Relaxed structures: R-3 YI3(0001) on F-43m GaP(111)B

1 cell of YI3(0001) on 4 of GaP(111)B, with [2-1-10] along [10-1]; the film is strained by +2.4% and +2.4% in the plane and −1.2% along its normal. The learned potential PET-MAD placed the film on the substrate, for up to three pairs of terminations. DFT then relaxed up to 6 Å on each side of the interface, with the rest of the substrate held and the rest of the film rigid, and the same atoms of each slab alone.

The interface (32 Ga, 18 I, 32 P and 6 Y atoms), relaxed in r2SCAN+rVV10:
88
Lattice="7.6854 0 0 -3.8427 6.6558 0 0 0 57.6" pbc="T T F"
Ga 1.921 1.27 7.159
Ga 0.139 4.359 7.156
Ga 3.709 4.362 7.156
P -0.211 2.099 7.259
P 4.053 2.099 7.258
P -1.918 5.549 7.327
P 1.922 5.79 7.26
Ga -0.006 2.216 9.65
Ga 3.852 2.216 9.65
Ga -1.919 5.549 9.738
Ga 1.924 5.557 9.652
P 3.851 0.005 10.477
P 7.681 0.006 10.476
P 1.923 3.329 10.465
P 5.765 3.322 10.476
Ga 0 0 12.82
Ga 3.843 0 12.82
Ga -1.921 3.328 12.82
Ga 1.921 3.328 12.82
P 1.921 1.109 13.604
P 5.764 1.109 13.604
P 0 4.437 13.604
P 3.843 4.437 13.604
Ga 1.921 1.109 15.957
Ga 5.764 1.109 15.957
Ga 0 4.437 15.957
Ga 3.843 4.437 15.957
P 0 2.219 16.742
P 3.843 2.219 16.742
P -1.921 5.546 16.742
P 1.921 5.546 16.742
Ga 0 2.219 19.095
Ga 3.843 2.219 19.095
Ga -1.921 5.546 19.095
Ga 1.921 5.546 19.095
P 0 0 19.879
P 3.843 0 19.879
P -1.921 3.328 19.879
P 1.921 3.328 19.879
Ga 0 0 22.233
Ga 3.843 0 22.233
Ga -1.921 3.328 22.233
Ga 1.921 3.328 22.233
P 1.921 1.109 23.017
P 5.764 1.109 23.017
P 0 4.437 23.017
P 3.843 4.437 23.017
Ga 1.944 1.121 25.381
Ga 5.735 1.121 25.379
Ga -0.006 4.433 25.363
Ga 3.84 4.404 25.378
P -0.004 2.209 26.095
P -1.931 5.545 26.094
P 1.921 5.545 26.086
P 3.84 2.216 26.345
Ga -0.007 2.072 28.419
Ga -2.049 5.611 28.418
Ga 2.027 5.607 28.407
Ga 3.841 2.213 28.857
P -1.81 3.39 29.31
P 1.802 3.384 29.299
P -0.01 6.52 29.297
P 3.825 6.643 29.462
Ga 0.005 4.435 30.469
I 4.064 2.74 33.145
I 0.504 0.363 33.177
I 0.333 4.808 33.365
Y -2.321 4.792 34.944
Y 1.631 2.491 34.959
I -0.92 2.661 36.622
I 2.751 0.307 36.708
I 2.923 4.648 36.701
I 0.223 0.419 40.094
I 4.072 2.429 40.089
I 0.407 4.764 40.091
Y 5.41 0.321 41.828
Y 1.567 2.539 41.807
I 2.906 0.43 43.547
I -0.93 2.44 43.544
I 2.728 4.75 43.544
I 0.22 0.201 46.979
I 4.264 2.545 46.978
I 0.216 4.868 46.973
Y 5.406 0.314 48.702
Y -2.276 4.753 48.715
I 2.918 0.204 50.441
I -1.133 2.534 50.441
I 2.914 4.877 50.445

The strained slab of R-3 YI3(0001) alone (18 I and 6 Y atoms), relaxed in r2SCAN+rVV10:
24
Lattice="7.6854 0 0 -3.8427 6.6558 0 0 0 30.72" pbc="T T F"
I 0.415 0.307 6.74
I 4.055 2.641 6.736
I 0.218 4.626 6.735
Y 1.564 2.525 8.472
Y -2.276 4.741 8.466
I 2.711 0.303 10.2
I -0.937 2.637 10.198
I 2.913 4.633 10.197
I 0.22 0.407 13.633
I 4.069 2.418 13.628
I 0.404 4.753 13.63
Y 1.564 2.527 15.347
Y 5.407 0.309 15.367
I 2.902 0.419 17.086
I -0.933 2.429 17.083
I 2.724 4.739 17.083
I 0.217 0.189 20.518
I 4.261 2.533 20.517
I 0.213 4.856 20.512
Y 5.403 0.302 22.242
Y -2.279 4.742 22.254
I 2.915 0.193 23.98
I -1.136 2.522 23.98
I 2.911 4.865 23.985

The interface (32 Ga, 18 I, 32 P and 6 Y atoms), relaxed in r2SCAN+rVV10:
88
Lattice="7.6854 0 0 -3.8427 6.6558 0 0 0 60.48" pbc="T T F"
P 3.844 4.443 7.673
Ga 3.846 2.469 9.188
Ga -2.137 5.426 9.194
Ga 2.137 5.429 9.192
P 3.84 0.002 9.658
Ga 0.003 2.227 9.987
P 1.94 3.34 10.281
P 5.75 3.339 10.285
P 3.843 6.647 10.282
Ga 3.841 0.005 12.207
Ga -0.001 0.017 12.618
Ga -1.903 3.321 12.62
Ga 1.908 3.322 12.619
P 1.972 1.081 13.277
P 5.71 1.078 13.277
P 3.844 4.438 13.323
P 0.001 4.501 13.277
Ga 1.921 1.109 15.643
Ga 5.764 1.109 15.643
Ga 0 4.437 15.643
Ga 3.843 4.437 15.643
P 0 2.219 16.427
P 3.843 2.219 16.427
P -1.921 5.546 16.427
P 1.921 5.546 16.427
Ga 0 2.219 18.78
Ga 3.843 2.219 18.78
Ga -1.921 5.546 18.78
Ga 1.921 5.546 18.78
P 0 0 19.565
P 3.843 0 19.565
P -1.921 3.328 19.565
P 1.921 3.328 19.565
Ga 0 0 21.918
Ga 3.843 0 21.918
Ga -1.921 3.328 21.918
Ga 1.921 3.328 21.918
P 1.921 1.109 22.702
P 5.764 1.109 22.702
P 0 4.437 22.702
P 3.843 4.437 22.702
Ga 1.921 1.109 25.056
Ga 5.764 1.109 25.056
Ga 0 4.437 25.056
Ga 3.843 4.437 25.056
P 0 2.219 25.84
P 3.843 2.219 25.84
P -1.921 5.546 25.84
P 1.921 5.546 25.84
Ga -0.003 2.203 28.193
Ga 3.84 2.219 28.214
Ga -1.938 5.554 28.194
Ga 1.932 5.554 28.193
P 7.682 0 28.94
P -1.893 3.346 28.996
P 1.886 3.346 28.993
P -0.002 6.62 28.994
Ga 7.679 0 31.275
Ga 3.842 0.475 31.295
Ga 2.332 3.086 31.292
Ga 5.351 3.087 31.298
P 1.857 1.071 32.28
P 5.822 1.073 32.292
P 3.838 4.506 32.278
I -0.144 4.167 35.419
I 3.739 2.19 35.553
I 3.873 6.551 35.563
Y 1.234 2.122 37.24
Y 5.076 4.329 37.23
I -1.253 2.257 38.983
I 2.575 4.235 38.961
I -1.452 6.546 38.957
I 7.579 0.011 42.388
I 3.742 2.022 42.383
I 0.078 4.356 42.385
Y 1.237 2.131 44.101
Y 1.238 6.569 44.122
I 2.576 0.023 45.841
I 6.426 2.032 45.838
I 2.398 4.343 45.838
I 3.934 2.137 49.272
I -0.113 4.46 49.267
I 3.733 6.449 49.273
Y 5.08 4.346 51.009
Y 1.234 6.562 50.997
I 6.223 2.126 52.735
I 2.585 4.469 52.74
I -1.254 6.452 52.736
